Relaxed structures: P-6m2 MoP(10-11) on P63/m Si3N4(10-10)

7 cells of MoP(10-11) on 4 of Si3N4(10-10), with [10-1-2] along [1-213]; the film is strained by −3.7% and −4.3% in the plane and +2.6% along its normal. The learned potential PET-MAD placed the film on the substrate, for up to three pairs of terminations. DFT then relaxed up to 6 Å on each side of the interface, with the rest of the substrate held and the rest of the film rigid, and the same atoms of each slab alone.

The interface (42 Mo, 96 N, 42 P and 72 Si atoms), relaxed in r2SCAN+rVV10:
252
Lattice="2.9027 7.5971 0 -8.7082 7.5971 0 0 0 44.8" pbc="T T F"
N -3.626 3.792 6.884
N -0.723 3.792 6.884
N -6.529 11.389 6.884
N -3.626 11.389 6.884
N -6.533 6.566 7.002
N -3.63 6.566 7.002
N -0.727 6.566 7.002
N 2.176 6.566 7.002
Si -7.984 7.366 7.063
Si -5.082 7.366 7.063
Si -2.179 7.366 7.063
Si 0.724 7.366 7.063
N -7.983 8.987 7.186
N -5.08 8.987 7.186
N -2.178 8.987 7.186
N 0.725 8.987 7.186
Si -0.726 2.332 7.59
Si -6.531 9.929 7.59
Si -3.629 9.929 7.59
Si -0.726 9.929 7.59
Si -3.628 5.009 7.958
Si -0.725 5.009 7.958
Si -6.53 12.606 7.958
Si -3.628 12.606 7.958
N -5.079 5.274 8.913
N -2.177 5.274 8.913
N 0.726 5.274 8.913
N -5.079 12.871 8.913
N -0.725 2.349 9.347
N -6.531 9.946 9.347
N -3.628 9.946 9.347
N -0.725 9.946 9.347
Si -2.177 2.409 10.289
Si 0.726 2.409 10.289
Si -5.079 10.006 10.289
Si -2.177 10.006 10.289
Si -5.081 5.399 10.649
Si -2.179 5.399 10.649
Si 0.724 5.399 10.649
Si -5.081 12.996 10.649
N -6.533 6.233 11.092
N -3.63 6.233 11.092
N -0.728 6.233 11.092
N 2.175 6.233 11.092
N -2.177 3.803 11.314
N 0.725 3.803 11.314
N -7.983 8.612 11.308
N -5.08 8.612 11.308
N -2.177 8.612 11.308
N 0.725 8.612 11.308
N -5.08 11.4 11.314
N -2.177 11.4 11.314
Si -6.531 7.812 11.8
Si -3.628 7.812 11.8
Si -0.726 7.812 11.8
Si 2.177 7.812 11.8
Si -2.177 3.583 13.036
Si 0.726 3.583 13.036
Si -5.08 11.18 13.036
Si -2.177 11.18 13.036
N -0.726 2.776 13.536
N -6.531 7.597 13.515
N -3.628 7.597 13.515
N -0.726 7.597 13.515
N 2.177 7.597 13.515
N -6.531 10.373 13.536
N -3.628 10.373 13.536
N -0.726 10.373 13.536
N -5.08 5.169 13.736
N -2.177 5.169 13.736
N 0.726 5.169 13.736
N -5.08 12.766 13.736
Si -6.531 6.005 14.186
Si -3.628 6.005 14.186
Si -0.726 6.005 14.186
Si 2.177 6.005 14.186
Si -0.726 1.377 14.558
Si -6.531 8.974 14.558
Si -3.628 8.974 14.558
Si -0.726 8.974 14.558
N -7.983 9.003 15.507
N -5.08 9.003 15.507
N -2.177 9.003 15.507
N 0.726 9.003 15.507
N -6.531 6.191 15.909
N -3.628 6.191 15.909
N -0.726 6.191 15.909
N 2.177 6.191 15.909
Si -5.08 6.22 16.858
Si -2.177 6.22 16.858
Si 0.726 6.22 16.858
Si -5.08 13.817 16.858
Si -7.983 9.189 17.23
Si -5.08 9.189 17.23
Si -2.177 9.189 17.23
Si 0.726 9.189 17.23
N -0.726 2.428 17.679
N -6.531 10.025 17.679
N -3.628 10.025 17.679
N -0.726 10.025 17.679
N -5.08 4.821 17.881
N -2.177 4.821 17.881
N 0.726 4.821 17.881
N -7.983 7.597 17.901
N -5.08 7.597 17.901
N -2.177 7.597 17.901
N 0.726 7.597 17.901
N -5.08 12.418 17.881
Si -3.628 4.014 18.38
Si -0.726 4.014 18.38
Si -6.531 11.611 18.38
Si -3.628 11.611 18.38
Si -7.983 7.382 19.616
Si -5.08 7.382 19.616
Si -2.177 7.382 19.616
Si 0.726 7.382 19.616
N -3.632 3.784 20.082
N -0.725 3.788 20.081
N -6.531 6.569 20.074
N -3.627 6.569 20.093
N -0.724 6.564 20.106
N 2.171 6.565 20.088
N -6.534 11.366 20.089
N -3.62 11.364 20.088
N -5.072 8.949 20.37
N -2.172 8.949 20.37
N -7.989 8.95 20.356
N 0.717 8.956 20.381
Si -0.729 2.216 20.797
Si -6.534 9.786 20.799
Si -3.617 9.792 20.825
Si -0.737 9.817 20.826
Si -3.625 5.165 21.108
Si -0.72 5.16 21.13
Si -6.546 12.761 21.099
Si -3.616 12.765 21.076
N -5.088 5.221 22.025
N -5.071 12.796 21.983
N 0.737 5.146 22.069
N -2.182 5.167 22.053
N -0.708 2.521 22.506
N -6.537 9.952 22.542
N -0.765 10.168 22.537
N -3.608 10.005 22.567
Si 0.706 2.548 23.496
Si -2.182 2.595 23.455
Si -5.08 10.1 23.459
Si -2.166 10.262 23.588
Si -5.076 13.142 23.646
Si -5.083 5.519 23.723
Si 0.745 5.39 23.805
Si -2.177 5.451 23.762
N -3.617 6.397 24.036
N -6.543 6.464 24.019
N -0.719 6.302 24.067
N 2.193 6.348 24.051
N 0.734 8.691 24.228
N -5.061 11.565 24.366
N 0.775 3.847 24.592
N -2.202 3.923 24.598
N -2.109 8.746 24.558
N -2.238 11.661 24.588
N -8.056 8.803 24.669
N -5.077 8.771 24.674
Si -0.601 7.828 24.866
Si -3.57 7.853 24.911
Si 2.048 7.827 24.968
Si -6.595 7.873 24.988
P -4.836 11.552 26.032
Mo 0.834 2.861 26.594
Mo -2.181 3.826 26.668
Mo -2.572 12.363 26.782
Mo -2.186 8.187 26.982
Mo -4.836 9.411 26.997
P -1.289 5.977 27.119
P -4.305 6.919 27.063
Mo 0.778 7.198 27.057
Mo -4.944 13.661 27.083
P -1.22 1.778 27.212
P 1.65 4.996 27.194
P -6.944 8.293 27.223
P -1.362 10.38 27.202
Mo -0.019 0.63 29.008
Mo -0.054 4.942 28.983
Mo -2.981 6.006 28.961
Mo -5.847 7.083 29.015
Mo -0.031 9.304 29.017
Mo -2.944 10.315 29.04
Mo -5.846 11.409 28.993
P 0.806 2.779 29.315
P -2.128 3.871 29.31
P -5.065 4.891 29.279
P 0.799 7.115 29.426
P -2.111 8.159 29.403
P -5.001 9.264 29.36
P -5.033 13.58 29.384
Mo -0.874 2.789 31.137
Mo -3.779 3.871 31.139
Mo -6.674 9.274 31.143
Mo -3.773 12.526 31.147
Mo 2.033 6.041 31.169
Mo -0.866 7.115 31.167
Mo -3.783 8.187 31.162
P -0.038 0.61 31.497
P -0.039 4.934 31.487
P -2.949 6.016 31.482
P -5.852 7.09 31.502
P -0.039 9.296 31.492
P -2.936 10.35 31.498
P -5.853 11.441 31.479
Mo 1.207 3.867 33.288
Mo -1.695 4.952 33.288
Mo -4.598 6.038 33.288
Mo -7.501 7.123 33.288
Mo 1.207 8.208 33.288
Mo -1.695 9.294 33.288
Mo -4.598 10.379 33.288
P -0.864 2.772 33.649
P -3.767 3.857 33.649
P 2.039 6.028 33.649
P -0.864 7.113 33.649
P -3.767 8.198 33.649
P -6.67 9.284 33.649
P -3.767 12.54 33.649
Mo 0.376 1.682 35.414
Mo -2.527 2.767 35.414
Mo 0.376 6.023 35.414
Mo -2.527 7.108 35.414
Mo -5.43 8.193 35.414
Mo -2.527 11.449 35.414
Mo -5.43 12.534 35.414
P 1.203 3.835 35.793
P -1.7 4.92 35.793
P -4.602 6.005 35.793
P -7.505 7.091 35.793
P 1.203 8.176 35.793
P -1.7 9.261 35.793
P -4.602 10.347 35.793
Mo -0.484 3.763 37.457
Mo -3.387 4.848 37.457
Mo -6.29 5.933 37.457
Mo 2.418 7.019 37.457
Mo -0.485 8.104 37.457
Mo -3.387 9.189 37.457
Mo -6.29 10.274 37.457
P 0.357 1.59 38.023
P -2.546 2.675 38.023
P 0.357 5.931 38.023
P -2.545 7.017 38.023
P -5.448 8.102 38.023
P -2.545 11.358 38.023
P -5.448 12.443 38.023

The strained slab of P-6m2 MoP(10-11) alone (42 Mo and 42 P atoms), relaxed in r2SCAN+rVV10:
84
Lattice="2.9027 7.5971 0 -8.7082 7.5971 0 0 0 25.6" pbc="T T F"
P -1.477 1.577 7.191
P 1.426 4.832 7.191
P -1.477 5.918 7.191
P -4.38 7.003 7.191
P -7.282 8.088 7.191
P -1.477 10.259 7.191
P -4.38 11.344 7.191
Mo 0.588 2.678 7.362
Mo -2.315 3.764 7.362
Mo -5.217 4.849 7.362
Mo 0.588 7.019 7.362
Mo -2.315 8.105 7.362
Mo -5.217 9.19 7.362
Mo -5.217 13.531 7.362
Mo -0.253 0.447 9.338
Mo -0.253 4.788 9.338
Mo -3.156 5.873 9.338
Mo -6.059 6.959 9.338
Mo -0.253 9.129 9.338
Mo -3.156 10.215 9.338
Mo -6.059 11.3 9.338
P 0.584 2.62 9.667
P -2.319 3.706 9.667
P -5.222 4.791 9.667
P 0.584 6.962 9.667
P -2.319 8.047 9.667
P -5.221 9.132 9.667
P -5.221 13.473 9.667
Mo -1.081 2.614 11.478
Mo -3.983 3.699 11.478
Mo 1.822 5.87 11.478
Mo -1.08 6.955 11.478
Mo -3.983 8.04 11.478
Mo -6.886 9.126 11.478
Mo -3.983 12.382 11.478
P -0.249 0.434 11.792
P -0.249 4.775 11.792
P -3.152 5.86 11.792
P -6.054 6.946 11.792
P -0.249 9.116 11.792
P -3.152 10.202 11.792
P -6.054 11.287 11.792
Mo 0.993 3.689 13.599
Mo -1.909 4.775 13.599
Mo -4.812 5.86 13.599
Mo -7.715 6.945 13.599
Mo 0.993 8.03 13.599
Mo -1.909 9.116 13.599
Mo -4.812 10.201 13.599
P -1.078 2.594 13.959
P -3.981 3.679 13.959
P 1.825 5.85 13.959
P -1.078 6.935 13.959
P -3.981 8.021 13.959
P -6.884 9.106 13.959
P -3.981 12.362 13.959
Mo 0.162 1.504 15.724
Mo -2.741 2.589 15.724
Mo 0.162 5.845 15.724
Mo -2.741 6.93 15.724
Mo -5.644 8.015 15.724
Mo -2.741 11.271 15.724
Mo -5.644 12.357 15.724
P 0.989 3.657 16.104
P -1.914 4.742 16.104
P -4.816 5.828 16.104
P -7.719 6.913 16.104
P 0.989 7.998 16.104
P -1.914 9.084 16.104
P -4.816 10.169 16.104
Mo -0.699 3.585 17.767
Mo -3.601 4.67 17.767
Mo -6.504 5.755 17.767
Mo 2.204 6.841 17.767
Mo -0.699 7.926 17.767
Mo -3.601 9.011 17.767
Mo -6.504 10.097 17.767
P 0.143 1.412 18.334
P -2.76 2.498 18.334
P 0.143 5.754 18.334
P -2.76 6.839 18.334
P -5.662 7.924 18.334
P -2.76 11.18 18.334
P -5.662 12.265 18.334
